Relaxed structures from a DFT study of randomly placed Al atoms on Ir sites in IrAl (Pm-3m); 6.1 per 100 lattice sites, or 12% of the Ir sites

They can include metastable forms, forms that only their symmetry keeps from distorting, and reference structures, such as a clean host or a free molecule. Many lattices were held, and may come from another functional. Learned potentials proposed many of the starting structures, and made any amorphous part.

A periodic cell (119 Al and 93 Ir atoms), relaxed in PBEsol with the lattice free:
212
Lattice="-0.0038 -11.9471 6.0115 3.0274 -5.9708 -12.0193 15.1267 2.9889 3.0006" pbc="T T T"
Al 4.609 -7.424 -10.49
Ir 3.004 -8.97 -9.099
Ir 6.066 -8.952 -8.993
Ir 3.001 -5.971 -9.013
Ir 9.109 -5.986 -9.017
Ir 12.101 -5.981 -9.016
Ir 6.065 -5.98 -8.936
Al 4.463 -7.517 -7.573
Al 4.491 -4.475 -7.558
Al 4.545 -13.364 -7.489
Al 4.526 -10.44 -7.499
Al 7.573 -10.448 -7.487
Al 7.624 -7.494 -7.545
Al 10.608 -7.466 -7.509
Al 13.621 -7.46 -7.527
Al 7.608 -4.465 -7.532
Al 10.6 -4.472 -7.525
Al 13.602 -4.512 -7.488
Al 16.597 -4.457 -7.46
Al 6.011 -14.994 -6.048
Ir 3.069 -14.913 -6.033
Ir 6.036 -11.951 -5.986
Ir 3.003 -11.917 -5.993
Ir 12.111 -11.929 -6.025
Ir 3.006 -8.957 -6.009
Ir 9.094 -8.952 -6.011
Ir 12.114 -8.953 -6.017
Ir 15.102 -8.959 -6.006
Ir 6.031 -8.854 -6.016
Al 6 -6.053 -6.023
Ir 3.067 -5.999 -6.006
Ir 9.076 -5.993 -6.025
Ir 12.122 -5.987 -6.014
Ir 15.116 -5.977 -5.994
Ir 3.095 -2.98 -6.001
Ir 9.085 -2.988 -5.985
Ir 12.132 -2.994 -6.018
Ir 15.117 -2.968 -6.043
Al 6.003 -2.942 -5.967
Ir 9.084 -11.926 -5.93
Al 7.526 -10.403 -4.56
Al 7.589 -4.526 -4.559
Al 10.641 -4.516 -4.567
Al 10.617 -1.487 -4.562
Al 4.504 -16.46 -4.472
Al 7.586 -16.45 -4.459
Al 7.547 -13.464 -4.521
Al 10.62 -13.479 -4.53
Al 4.517 -13.408 -4.481
Al 13.574 -13.379 -4.542
Al 13.621 -10.457 -4.498
Al 4.528 -10.432 -4.5
Al 10.639 -10.409 -4.545
Al 16.6 -10.423 -4.454
Al 7.645 -7.488 -4.473
Al 10.593 -7.459 -4.497
Al 13.624 -7.46 -4.51
Al 16.645 -7.461 -4.521
Al 1.513 -4.487 -4.525
Al 13.632 -4.465 -4.502
Al 16.629 -4.469 -4.508
Al 13.618 -1.487 -4.489
Al 16.637 -1.486 -4.487
Al 4.455 -7.511 -4.44
Al 4.461 -4.518 -4.444
Ir 6.088 -5.989 -3.099
Ir 6.119 -2.985 -3.108
Ir 3.015 -14.916 -3.002
Ir 6.039 -14.928 -3.003
Ir 9.092 -14.893 -3.017
Ir 12.175 -14.945 -3.012
Al 15.093 -14.925 -3.042
Ir 15.123 -12.002 -2.999
Ir 2.999 -11.929 -3.012
Ir 6.119 -11.944 -3.025
Al 9.103 -11.903 -3.028
Ir 12.053 -11.936 -3.018
Ir 6.077 -8.954 -3.027
Ir 9.103 -9.016 -3
Ir 12.125 -8.942 -3.015
Ir 15.118 -8.944 -3.005
Ir 12.126 -5.972 -3.015
Ir 15.135 -5.965 -3.006
Ir 9.118 -5.89 -2.991
Ir 3.018 -2.992 -2.99
Al 9.101 -3.046 -2.99
Ir 12.055 -3 -3.013
Ir 15.131 -2.976 -3.004
Ir 3.007 -8.973 -2.882
Ir 2.995 -5.969 -2.884
Al 4.615 -10.52 -1.554
Al 4.641 -7.454 -1.579
Al 1.441 -4.447 -1.567
Al 4.634 -4.404 -1.582
Al 10.622 -13.481 -1.503
Al 4.497 -13.391 -1.547
Al 7.59 -13.446 -1.516
Al 13.591 -13.404 -1.482
Al 16.67 -13.407 -1.493
Al 1.44 -10.477 -1.542
Al 13.625 -10.457 -1.522
Al 7.525 -10.415 -1.464
Al 10.641 -10.413 -1.487
Al 16.625 -10.449 -1.513
Al 1.399 -7.467 -1.515
Al 7.569 -7.457 -1.509
Al 10.596 -7.461 -1.521
Al 13.621 -7.458 -1.511
Al 16.629 -7.447 -1.496
Al 7.504 -4.534 -1.469
Al 10.653 -4.523 -1.464
Al 13.609 -4.472 -1.52
Al 16.647 -4.471 -1.489
Al 1.523 -1.484 -1.509
Al 4.543 -1.511 -1.493
Al 7.498 -1.517 -1.466
Al 10.651 -1.515 -1.452
Al 13.601 -1.489 -1.536
Ir 9.108 -11.922 -0.064
Al 3.056 -9.015 -0.066
Al 3.069 -5.874 -0.11
Ir 9.07 -3.014 -0.071
Ir 9.073 -0.003 -0.085
Ir 6.043 -12.033 -0.01
Ir 2.973 -11.879 -0.007
Ir 12.111 -11.943 -0.017
Ir 15.131 -11.942 0.001
Ir 15.104 -8.964 0.027
Ir 9.085 -8.941 -0.019
Ir 12.118 -8.941 -0.019
Ir 5.967 -5.953 0.009
Ir 9.087 -5.973 -0.01
Ir 12.106 -5.979 0.005
Ir 15.098 -5.968 -0.022
Ir 2.991 -3.068 0.003
Ir 6.045 -2.996 0.028
Ir 12.098 -3.004 0.016
Ir 15.085 -2.988 -0.033
Ir 6.036 -0.021 0.024
Ir 12.091 -0.017 0.012
Ir 15.108 -0.006 -0.006
Ir 3.026 0.062 0.001
Ir 5.982 -8.955 0.052
Al 7.571 -10.465 1.415
Al 7.601 -7.426 1.448
Al 1.548 -13.483 1.527
Al 7.639 -13.383 1.499
Al 4.543 -10.517 1.532
Al 13.578 -10.487 1.468
Al 16.661 -10.473 1.488
Al 10.611 -10.405 1.455
Al 10.579 -7.481 1.511
Al 1.571 -7.41 1.45
Al 4.483 -7.432 1.524
Al 13.596 -7.435 1.487
Al 7.571 -4.489 1.501
Al 10.568 -4.481 1.498
Al 13.616 -4.482 1.519
Al 4.52 -1.496 1.5
Al 7.585 -1.498 1.492
Al 10.559 -1.498 1.498
Al 13.583 -1.511 1.482
Al 10.541 1.433 1.468
Al 7.569 1.492 1.501
Al 13.635 1.48 1.453
Al 4.481 -13.381 1.558
Al 1.54 -10.462 1.552
Al 1.522 -4.505 1.579
Al 4.572 -4.448 1.571
Ir 3.02 -11.963 3.038
Ir 6.118 -11.917 3.005
Ir 12.013 -11.938 2.996
Ir 15.115 -11.88 2.994
Ir 9.024 -9.022 3.004
Ir 12.151 -8.963 2.991
Al 6.073 -8.925 2.981
Ir 6.073 -6.04 3.019
Ir 9.077 -5.974 3
Ir 12.071 -5.973 2.995
Ir 3.034 -5.941 3.016
Ir 6.085 -2.995 3.013
Ir 9.075 -2.985 3.005
Ir 12.062 -2.988 2.988
Ir 15.131 -2.905 3
Ir 12.131 0.041 3.004
Ir 15.092 2.909 3.015
Al 9.11 -11.88 3.078
Ir 3.007 -8.96 3.06
Al 15.088 -8.984 3.053
Ir 15.121 -6.014 3.058
Al 15.114 0.002 3.076
Al 13.557 -4.433 4.441
Al 1.443 -10.52 4.49
Al 4.566 -10.504 4.488
Al 13.544 -10.498 4.538
Al 10.589 -7.473 4.494
Al 13.535 -7.462 4.524
Al 4.534 -7.413 4.539
Al 7.556 -4.489 4.506
Al 10.582 -4.485 4.505
Al 13.551 -1.536 4.534
Al 7.519 -10.431 4.583
Al 10.655 -10.374 4.553
Al 7.587 -7.438 4.552
Ir 15.104 -8.952 5.929
Ir 6.012 -8.961 5.989
Ir 9.082 -8.96 6.006
Ir 12.148 -5.951 6.015
Al 15.132 -5.881 5.961
Ir 15.101 -3.063 6.014
Ir 12.085 -8.943 6.11
Al 13.662 -7.447 7.511

A periodic cell (119 Al and 93 Ir atoms), relaxed in PBEsol with the lattice free:
212
Lattice="-3.0219 12.0041 5.9949 3.0176 -5.9992 11.9818 15.1183 3.0055 -0.0045" pbc="T T T"
Al 1.557 1.487 1.511
Al 4.528 1.501 1.484
Al 7.519 1.531 1.537
Al 10.627 1.521 1.525
Al 7.565 4.505 1.502
Al 10.579 4.515 1.502
Al 13.553 4.48 1.529
Ir -0.001 3.002 2.923
Ir 3.009 0.012 2.989
Ir 6.031 0.004 2.999
Ir 3.025 3 3.002
Ir 6.024 2.995 2.997
Ir 9.064 3.011 2.995
Ir 12.094 3.006 3.002
Ir 15.12 3.016 2.983
Ir 0.001 5.996 3.003
Ir 3.034 5.978 3.019
Ir 6.049 5.994 2.999
Ir 12.096 6.013 3.003
Ir 9.087 5.995 3.095
Al 4.468 -1.463 4.438
Al 1.494 -1.511 4.497
Al 1.506 1.521 4.489
Al 4.524 1.502 4.502
Al 7.563 1.491 4.507
Al 10.545 1.528 4.468
Al 13.642 1.524 4.45
Al 1.511 4.483 4.497
Al 4.527 4.49 4.511
Al 7.525 4.453 4.471
Al 10.611 4.469 4.492
Al 13.613 4.521 4.488
Al -1.503 7.512 4.489
Al 1.502 7.504 4.491
Al 4.553 7.509 4.495
Al 10.616 7.543 4.483
Al 13.615 7.506 4.482
Al 7.513 7.57 4.46
Al 7.59 10.484 4.469
Al 10.571 10.511 4.508
Al 12.117 -0.053 5.95
Ir 6.041 -0.107 5.961
Ir 3.008 0.008 5.974
Ir 9.133 0.01 5.998
Ir 15.071 0.007 6.035
Ir -0.008 3.011 5.979
Ir 6.03 2.986 5.976
Ir 9.058 3.041 6.049
Ir 12.101 2.959 5.967
Ir 15.111 3.011 5.966
Ir -0.002 6.014 5.974
Ir 3.024 6.011 5.977
Ir 6.097 6.019 5.962
Al 9.046 6.026 5.973
Ir 12.076 6.017 5.981
Ir 0.003 9.005 5.991
Ir 3.012 8.99 5.989
Ir 9.077 8.967 6.026
Ir 12.115 9.024 5.976
Ir 6.028 9.077 5.977
Ir 0.011 11.982 6.008
Ir 3.096 11.981 6.01
Al 6.02 12.023 5.982
Ir 9.042 12.017 5.982
Ir 12.108 12.022 5.975
Ir 3.016 2.997 6.075
Al 4.601 1.437 7.445
Al 7.505 1.449 7.44
Al 1.436 1.458 7.444
Al 4.568 4.547 7.443
Al 1.473 4.551 7.447
Al 10.61 10.541 7.447
Al 1.539 -1.488 7.466
Al 4.452 -1.478 7.527
Al 10.548 -1.546 7.536
Al 7.635 -1.434 7.499
Al 10.625 1.487 7.467
Al 13.586 1.562 7.472
Al 7.509 4.508 7.483
Al 10.636 4.528 7.473
Al 13.596 4.507 7.482
Al -1.516 7.508 7.476
Al 1.522 7.509 7.488
Al 4.519 7.51 7.48
Al 7.504 7.53 7.478
Al 10.641 7.516 7.483
Al 13.604 7.513 7.474
Al -1.518 10.511 7.481
Al 1.52 10.502 7.486
Al 4.501 10.463 7.527
Al 7.575 10.52 7.475
Al 10.581 13.499 7.486
Ir 12.177 -0.022 8.942
Al 3.011 2.957 8.914
Ir 6.056 2.992 8.948
Ir 9.067 6.045 8.919
Ir 6.05 12.034 8.915
Ir 8.997 -2.995 9.03
Ir 6.056 -0.096 9.001
Al 15.089 0.019 8.985
Ir 3.001 0.1 8.964
Ir 9.095 0.096 8.993
Ir 15.086 2.948 8.978
Ir 0.026 3.001 8.958
Al 9.071 2.979 8.957
Ir 12.038 3.023 8.977
Ir 3.019 5.94 9.004
Ir -0.026 6.017 8.954
Ir 6.042 6.016 8.96
Ir 12.12 6.026 8.99
Ir -0.022 9.015 8.97
Ir 3.007 9.014 9.047
Ir 6.089 9.011 8.977
Al 9.085 9.001 9.021
Ir 12.067 9.014 8.977
Ir 9.092 11.955 9.042
Ir 12.113 12.02 8.964
Ir 2.963 -3.01 9.073
Al 6.089 -2.929 9.078
Al 1.452 4.5 10.431
Al 4.587 4.481 10.438
Al 1.458 7.501 10.41
Al 4.574 7.504 10.411
Al 4.599 10.557 10.429
Al 4.538 -4.562 10.481
Al 16.591 -1.556 10.478
Al 10.587 -1.485 10.488
Al 13.568 -1.536 10.527
Al 1.511 -1.428 10.495
Al 4.466 -1.429 10.507
Al 10.668 1.447 10.476
Al 1.437 1.459 10.471
Al 4.59 1.466 10.467
Al 7.502 1.483 10.493
Al 13.551 1.549 10.525
Al 7.53 4.536 10.489
Al 13.601 4.514 10.481
Al 10.605 4.57 10.466
Al 7.532 7.46 10.533
Al 10.604 7.469 10.518
Al 13.628 7.51 10.483
Al 7.482 10.503 10.479
Al 10.682 10.504 10.476
Al 13.606 10.519 10.49
Al 7.648 -1.424 10.559
Ir 6.015 -2.993 11.908
Ir 15.142 0.012 11.939
Al 3.025 9.05 11.945
Ir 9.065 9.061 11.919
Ir 3.016 -5.943 12
Ir 12.08 -3.06 11.991
Al 2.989 -3.036 11.978
Ir 9.072 -3.001 11.995
Ir 15.104 -3.002 11.995
Ir 3.011 0.047 12.009
Ir 6.051 -0.011 11.999
Ir 12.103 -0.006 12.006
Ir 9.098 0.083 12.015
Al 3.004 2.976 12.01
Ir 6.026 2.995 11.999
Al 9.117 2.997 12.022
Ir 12.024 3.023 12.004
Ir 15.091 3.014 11.989
Ir 0.072 6.008 11.973
Al 3.011 6.004 11.982
Ir 5.969 6.006 11.992
Ir 9.07 5.96 11.993
Ir 12.11 6.016 11.988
Ir 15.171 6.003 11.99
Ir 0.048 9.012 11.972
Ir 5.977 9.003 11.992
Ir 12.122 8.989 11.977
Al 13.643 10.493 13.44
Al 4.553 -1.483 13.492
Al 7.56 -1.509 13.474
Al 1.459 1.465 13.532
Al 4.573 1.46 13.523
Al 7.523 1.473 13.512
Al 10.644 1.455 13.545
Al 13.597 1.495 13.478
Al 16.592 1.537 13.494
Al 4.576 4.495 13.544
Al 7.523 4.545 13.492
Al 13.6 4.515 13.468
Al 10.614 4.571 13.524
Al 1.462 7.545 13.547
Al 4.576 7.503 13.525
Al 7.563 7.512 13.468
Al 10.565 7.509 13.469
Al 13.618 7.511 13.469
Al 10.589 10.424 13.472
Al 1.458 4.509 13.554
Ir 3.016 2.988 14.919
Ir 9.064 3.015 14.89
Ir 6.045 2.982 14.992
Ir 12.102 3.007 14.977
Ir 15.097 3.011 14.983
Ir -0.018 5.983 14.997
Ir 6.055 5.995 15.006
Ir 9.069 6.018 15.039
Ir 12.111 6.02 14.978
Ir 15.1 5.999 14.993
Ir 3.032 6.054 14.953
Ir 9.059 8.995 14.98
Ir 12.096 9.042 14.969
Al 7.536 4.464 16.442
Al 7.525 7.546 16.448
Al 10.616 7.539 16.444
Al 1.523 4.503 16.474
Al 4.52 4.494 16.479
Al 4.568 7.443 16.546
Al 13.605 7.515 16.49

A periodic cell (119 Al and 93 Ir atoms), relaxed in PBEsol with the lattice free:
212
Lattice="-0.0008 -6.0032 12.0092 -9.0378 9.0186 6.012 -12.0451 -9.0135 -3.0058" pbc="T T T"
Al -13.477 -7.476 -1.532
Al -10.577 -7.474 -1.489
Ir -9.09 -3.004 -0.076
Ir -12.11 -8.988 0.015
Ir -15.039 -6.025 -0.025
Ir -12.065 -6 0.039
Ir -9.076 -6.034 0.009
Ir -6.037 -3.023 -0.019
Al -7.588 -4.547 1.447
Al -7.605 -1.544 1.442
Al -1.426 -1.478 1.44
Al -10.552 -7.53 1.495
Al -4.537 -4.589 1.464
Al -16.56 -4.497 1.501
Al -13.57 -4.49 1.513
Al -10.551 -4.483 1.514
Al -13.561 -1.481 1.513
Al -10.537 -1.495 1.522
Al -4.536 -1.515 1.463
Al -4.55 1.558 1.51
Al -13.526 -7.454 1.561
Ir -12.045 -9.001 3.011
Ir -9.056 -9.025 2.964
Ir -15.056 -5.988 3.027
Ir -12.05 -5.98 3.02
Ir -9.073 -6.017 2.987
Ir -6.083 -5.956 3.044
Al -6.059 -3.069 3.03
Ir -15.059 -3 3.007
Ir -12.06 -2.983 3.007
Ir -9.002 -3.025 3.007
Al -2.971 -3.041 2.991
Ir -18.053 -2.933 3.021
Al -18.093 -0.043 3.043
Ir -12.045 -0.012 3.016
Ir -8.948 0.011 3.02
Al -6.093 0.018 3.004
Al -2.975 0.035 2.99
Ir -15.114 0.051 3.008
Ir -9.026 3.016 3.019
Ir -6.052 2.986 3.019
Al -13.579 -10.524 4.498
Al -10.554 -10.515 4.485
Al -7.587 -7.558 4.451
Al -13.567 -7.504 4.505
Al -10.551 -7.499 4.494
Al -4.482 -4.585 4.545
Al -16.557 -4.492 4.515
Al -13.553 -4.488 4.511
Al -10.552 -4.491 4.51
Al -7.628 -4.537 4.531
Al -16.509 -1.528 4.546
Al -13.557 -1.489 4.504
Al -10.531 -1.496 4.496
Al -16.576 1.506 4.545
Al -13.515 1.461 4.541
Al -10.532 1.497 4.5
Al -4.516 1.578 4.542
Al -10.554 4.509 4.504
Al -7.508 4.521 4.51
Al -19.631 -1.543 4.574
Al -7.588 -1.522 4.58
Al -4.53 -1.503 4.551
Al -1.448 -1.501 4.555
Al -7.559 1.558 4.554
Al -13.475 4.495 4.585
Ir -3.001 -3.009 5.941
Ir -18.073 -0.011 5.932
Ir -6.033 0.021 5.948
Ir -12.057 -12.077 5.974
Ir -15.062 -9.006 6
Ir -12.063 -8.995 5.976
Ir -9.088 -9.021 6
Al -6.085 -6.053 6.049
Ir -15.059 -6.004 6.012
Ir -12.065 -5.99 6
Ir -9.023 -6.018 6.003
Ir -6.039 -3.087 5.961
Ir -18.05 -2.998 6.015
Ir -15.034 -3.004 6.016
Ir -12.048 -2.992 6.011
Ir -9.066 -3.001 6.031
Ir -15.038 0.001 6.02
Ir -12.03 -0.012 6.025
Ir -9.039 0.012 6.022
Ir -3.006 0.022 5.953
Ir -15.057 2.971 5.971
Ir -12.016 2.971 6.025
Ir -9.021 3.011 6.003
Ir -6.014 3.037 6.025
Ir -9.024 5.993 6.009
Ir -12.029 5.994 6.115
Al -10.586 -10.539 7.445
Al -13.508 -10.467 7.467
Al -7.624 -7.564 7.513
Al -16.556 -7.514 7.504
Al -13.563 -7.52 7.512
Al -10.587 -7.484 7.463
Al -4.445 -7.474 7.516
Al -16.561 -4.504 7.499
Al -13.547 -4.494 7.51
Al -10.553 -4.503 7.512
Al -7.574 -4.477 7.546
Al -4.472 -4.471 7.533
Al -1.554 -4.473 7.479
Al -19.587 -1.496 7.487
Al -16.566 -1.485 7.491
Al -13.535 -1.499 7.523
Al -10.549 -1.496 7.521
Al -7.497 -1.497 7.492
Al -4.518 -1.509 7.491
Al -16.575 1.504 7.504
Al -13.547 1.507 7.537
Al -10.536 1.493 7.525
Al -7.503 1.514 7.497
Al -4.514 1.498 7.506
Al -10.485 4.462 7.476
Al -7.503 4.535 7.511
Ir -6.039 -6.06 8.907
Ir -12.085 -11.978 8.993
Ir -8.974 -11.939 9.006
Ir -15.059 -9.075 9.011
Ir -11.979 -8.991 9.006
Al -5.974 -8.998 9.015
Ir -9.062 -6.068 9.002
Ir -18.054 -6.007 8.995
Ir -15.07 -6.016 8.995
Ir -12.067 -6.006 8.996
Ir -2.956 -5.994 9.028
Ir -21.07 -3.004 9.011
Ir -18.059 -2.987 8.988
Ir -15.076 -3.005 8.991
Ir -9.016 -2.984 8.999
Ir -6.032 -2.991 9.006
Ir -15.083 0 8.98
Ir -8.995 0.026 8.987
Ir -6.02 0.019 9.001
Ir -8.982 3.019 8.992
Ir -6.01 3.014 9.008
Ir -11.994 3.055 8.997
Ir -9.089 5.981 9.026
Al -9.106 -9.047 9.075
Ir -12.045 -3.018 9.078
Ir -3.025 -2.988 9.091
Ir -12.042 -0.001 9.085
Al -10.486 -4.553 10.437
Al -10.458 -1.485 10.419
Al -13.586 1.546 10.419
Al -10.453 1.578 10.447
Al -13.529 -10.472 10.535
Al -16.56 -7.497 10.504
Al -13.557 -7.509 10.497
Al -4.585 -4.564 10.469
Al -19.522 -4.464 10.465
Al -16.567 -4.499 10.509
Al -13.607 -4.535 10.466
Al -7.523 -4.499 10.504
Al -1.501 -4.509 10.523
Al -16.562 -1.485 10.509
Al -13.636 -1.498 10.47
Al -7.53 -1.493 10.528
Al -4.562 -1.455 10.466
Al -7.518 1.508 10.521
Al -7.519 4.512 10.509
Al -10.614 -10.564 10.555
Al -7.539 -10.545 10.587
Al -10.605 -7.452 10.556
Al -7.515 -7.439 10.553
Al -4.473 -7.441 10.577
Al -10.476 4.448 10.568
Al -11.998 0.061 11.903
Ir -15.051 -8.988 12.012
Ir -12.064 -8.985 12.029
Ir -18.127 -5.998 12.04
Ir -15.061 -6.004 11.995
Ir -9.054 -5.978 12.017
Ir -12.046 -5.927 12.013
Al -11.991 -3.05 11.958
Ir -18.077 -2.987 11.975
Ir -9.134 -2.99 12.001
Ir -5.978 -2.978 12.002
Al -3.033 -2.957 11.976
Ir -9.102 0.014 12.006
Ir -6.021 0.002 12.011
Ir -15.042 0.088 12.019
Ir -12.024 2.935 12.008
Ir -6.055 -5.977 12.094
Ir -3.005 -5.924 12.083
Ir -15.024 -3.013 12.05
Ir -8.994 2.998 12.096
Al -16.592 -1.475 13.423
Al -13.482 -1.482 13.433
Al -16.532 -7.513 13.482
Al -13.551 -4.56 13.515
Al -16.597 -4.508 13.457
Al -19.536 -4.402 13.546
Al -7.579 -4.414 13.458
Al -7.54 -1.493 13.502
Al -7.488 1.458 13.483
Al -10.505 -4.54 13.589
Al -10.527 -1.482 13.585
Al -4.546 -1.47 13.566
Al -10.529 1.507 13.562
Ir -20.986 -5.995 14.956
Al -15.042 -2.99 14.991
Ir -12.086 -3.029 14.997
Ir -12.119 0.014 15.025
Ir -9.028 0.043 15.03
Ir -6.008 0.017 15.017
Al -8.972 3.038 15.029
Al -7.523 1.443 16.517
Al -10.587 1.483 16.565
